Relaxed surfaces of Zr3LiAu2N (Fd-3m)

Miller indices refer to the conventional cell with roughly a = 12.3 Å. A slab's termination, or an adsorbate's site, needn't be the most stable one. Unless it was free, the lattice is the bulk crystal's, which may come from another functional.

A (531) slab (40 Au, 20 Li, 20 N and 60 Zr atoms), relaxed in r2SCAN with the first 66 atoms held:
140
Lattice="15.0275 0 0 -2.5046 14.8173 0 0 0 27.5399" pbc="T T F"
Zr 8.439 8.108 11.595
Au 3.366 11.603 11.648
Zr -1.579 11.771 11.572
Li 0 0 11.696
N 7.514 0 11.696
Au 9.157 3.214 11.744
N -1.252 7.409 11.696
N 6.261 7.409 11.696
Zr 14.102 3.047 11.82
Zr 4.084 6.709 11.797
Zr 5.935 12.765 12.113
Zr 11.598 7.704 12.338
Au 10.88 12.792 12.295
Zr 5.663 9.516 12.361
Au 11.741 4.525 12.457
Au 0 14.367 12.523
Zr 1.851 4.455 12.586
Li 3.757 1.905 12.733
Li 11.271 1.905 12.733
Li 2.505 9.314 12.733
N 10.018 9.314 12.733
Au 5.009 4.26 12.943
Zr 3.158 14.173 12.88
Au 8.296 14.103 13.009
Zr -0.654 9.111 13.105
Zr 8.439 10.924 13.128
Au 9.157 5.835 13.171
Zr -0.925 5.862 13.352
Zr 8.439 0.763 13.646
Au 13.384 0.596 13.722
Zr 0.925 11.918 13.669
N 0 3.81 13.77
Li 7.514 3.81 13.77
Au 1.643 7.024 13.818
N -1.252 11.219 13.77
N 6.261 11.219 13.77
Zr 6.588 6.857 13.894
Zr 11.598 10.519 13.871
Zr 0.925 1.758 14.187
Au 5.871 1.785 14.369
Zr 4.084 11.514 14.412
Zr -1.851 13.326 14.435
Au 4.227 8.335 14.531
Au 10.018 3.36 14.597
Zr 9.365 8.265 14.66
Li 3.757 5.715 14.807
Li 11.271 5.715 14.807
N 2.505 13.124 14.807
Li 10.018 13.124 14.807
Zr 13.177 3.166 14.954
Au 12.523 8.071 15.017
Au 3.286 3.096 15.083
Au 1.643 9.645 15.245
Zr 6.86 12.922 15.179
Zr 0.925 14.734 15.202
Zr 6.588 9.672 15.426
Zr 10.944 0.911 15.743
Zr 0.925 4.574 15.72
N 1.252 0.212 15.844
N 8.766 0.212 15.844
Au 5.871 4.406 15.796
Li 0 7.62 15.844
N 7.514 7.62 15.844
Au 9.157 10.835 15.892
Zr 4.084 14.329 15.945
Zr -0.925 10.667 15.968
Au 3.255 3.92 7.673
Zr 5.861 5.151 8.234
Zr 5.649 2.091 8.406
Au 0.113 7.101 8.416
Zr 3.062 6.531 8.823
Zr 8.318 3.357 9.018
Au 8.434 6.411 8.965
Au 6.58 12.958 9.288
Li 4.856 10.953 9.484
Zr 0.804 4.321 9.578
Au 10.837 7.696 9.646
Zr 6.035 7.916 9.574
N 13.723 3.809 9.737
N 6.229 3.633 9.808
Zr 4.16 14.243 9.828
Zr 11.802 2.979 9.874
Zr 13.496 8.979 10.116
Zr 13.221 5.838 10.236
Zr 4.01 3.86 10.342
Au 3.338 8.955 10.291
Au 7.53 10.551 10.375
Li 8.98 12.983 10.419
Au 4.199 0.749 10.461
Zr 9.387 0.669 10.518
Li 1.263 12.907 10.467
Li 10.083 5.421 10.656
N 2.448 5.485 10.65
Zr 10.619 10.318 10.864
Au 12.362 0.583 10.987
Au 0.856 10.291 10.993
Zr 6.89 5.294 11.118
Zr 0.916 7.112 11.051
Au 1.732 2.012 11.172
Zr 6.578 2.087 11.39
Zr 8.395 5.542 16.198
Au 13.308 5.617 16.34
Zr 14.108 0.496 16.505
Zr 8.145 2.331 16.476
Au 2.574 7.054 16.518
Au 11.666 12.15 16.495
Zr 1.796 12.099 16.702
N 12.584 2.127 16.891
Li 4.915 2.27 16.902
Li 11.318 9.5 17.037
Au 10.795 6.888 17.1
Li 3.566 9.485 17.083
Zr 5.608 6.925 17.182
Au 4.965 11.921 17.167
Au 9.197 13.444 17.214
Zr 1.837 1.853 17.268
Zr 11.007 3.741 17.252
N -0.02 11.643 17.537
Zr -0.91 13.464 17.476
Zr 8.416 8.32 17.64
N 1.246 3.817 17.806
N 8.788 4.036 17.808
Au 4.196 0.004 17.902
Zr 3.157 4.85 17.94
Zr 14.201 3.315 17.98
Li 7.61 11.54 18.048
Zr 6.632 14.568 18.033
Au 5.96 9.523 18.231
Au 6.609 1.266 18.566
Zr 6.626 4.286 18.6
N 4.993 5.503 18.577
Zr 11.886 1.087 18.781
Li 12.704 6.315 18.856
Li 11.138 12.995 18.982
Au 14.908 0.547 19.104
Li 3.738 13.352 19.099
Zr 9.393 5.61 19.168
Zr 9.165 2.52 19.413
N 10.063 0.692 19.609
Au 11.84 3.957 19.805

A (210) slab (32 Au, 16 Li, 16 N and 48 Zr atoms), relaxed in r2SCAN with the first 46 atoms held:
112
Lattice="12.2699 0 0 -6.1349 13.7182 0 0 0 27.2591" pbc="T T F"
Au 5.656 7.073 11.528
Au -0.479 2.53 11.615
Zr -0.733 11.66 11.572
Zr 3.8 11.66 11.572
Zr -1.534 5.518 11.93
Au -3.546 10.245 12.044
Zr 4.601 1.044 12.227
N 3.067 2.744 12.258
Li 9.202 2.744 12.258
Zr 1.534 4.443 12.288
N 0 9.603 12.258
Li 6.135 9.603 12.258
Au 3.546 8.96 12.472
Zr 1.534 13.688 12.586
Au 6.614 2.958 12.9
Zr 0.733 7.545 12.944
Zr 8.469 7.545 12.944
Au 6.614 12.132 12.987
Zr 1.534 1.402 13.302
Au 3.546 6.13 13.415
N 0 5.487 13.63
Li 6.135 5.487 13.63
Zr 1.534 10.647 13.599
Li -3.067 12.346 13.63
N 3.067 12.346 13.63
Zr 10.736 0.328 13.66
Au 8.724 4.845 13.844
Zr -1.534 9.572 13.957
Zr -0.733 3.43 14.315
Zr 3.8 3.43 14.315
Au -0.479 12.56 14.272
Au 5.656 8.017 14.359
Zr 4.601 11.005 14.674
Au 8.724 2.014 14.787
N 0 1.372 15.001
Li 6.135 1.372 15.001
Zr -1.534 6.531 14.971
N -3.067 8.231 15.001
Li 3.067 8.231 15.001
Zr 7.669 9.931 15.032
Au 3.546 0.73 15.215
Zr 1.534 5.457 15.329
Au 0.479 8.445 15.644
Au 6.614 3.901 15.731
Zr -5.402 13.032 15.687
Zr 2.334 13.032 15.687
Au 6.985 1.16 7.665
Zr 7.644 4.272 8.047
Zr 4.74 3.09 8.323
N 3.432 1.519 8.456
Zr 5.426 6.132 8.851
Zr -2.451 6.339 8.966
Au -0.758 10.775 8.976
Zr 4.685 0.081 9.193
Li -3.309 11.059 9.206
Li -0.018 4.068 9.364
Au 2.639 4.927 9.399
Zr 4.49 9.452 9.639
Zr 1.599 12.56 9.588
N 6.187 4.147 9.653
N 2.93 10.852 9.66
Au 9.667 3.489 9.849
Zr 7.634 8.205 9.858
Zr 6.932 2.034 10.223
Zr 2.463 2.056 10.18
Au 0.485 6.632 10.178
Au 6.602 10.98 10.292
Zr 1.416 9.595 10.558
Li 6.125 13.689 10.628
Au 9.664 0.746 10.735
N 9.147 6.847 10.924
Li 3.076 6.952 10.864
Zr -1.585 8.527 10.925
N 0.056 13.672 10.866
Zr 7.662 5.164 10.981
Au -3.538 13.033 11.129
Zr 4.61 4.105 11.246
Zr 7.657 6.836 15.967
Au -2.564 11.63 16.22
Zr 1.55 2.419 16.331
Li 9.177 4.071 16.286
N 3.109 4.093 16.366
Zr 4.657 5.778 16.35
N 6.111 10.992 16.372
Au 2.588 10.24 16.495
Li 0.022 11.017 16.646
Zr 10.751 1.376 16.735
Au -0.378 13.631 16.943
Zr -2.41 8.913 16.979
Zr 5.347 8.946 16.997
Au -0.387 4.397 17.127
Zr 4.707 2.727 17.54
Au 2.627 7.497 17.494
N 3.205 13.712 17.539
N 6.174 6.849 17.611
Zr 4.582 12.097 17.675
Au -2.57 6.178 17.893
Li 0.034 6.99 17.94
Zr -4.691 10.983 18.014
Li -2.75 13.538 18.047
Zr 7.747 1.437 18.098
Zr 2.396 4.805 18.259
Au 0.681 0.121 18.355
Zr 6.979 4.769 18.465
Au 9.675 3.413 18.597
N 6.365 2.841 18.704
Zr 7.632 7.923 18.869
Au 2.407 2.141 19.057
Li 2.763 9.581 19.103
Zr 4.816 6.867 19.257
Li -0.213 2.632 19.392
Au 5.449 9.787 19.604
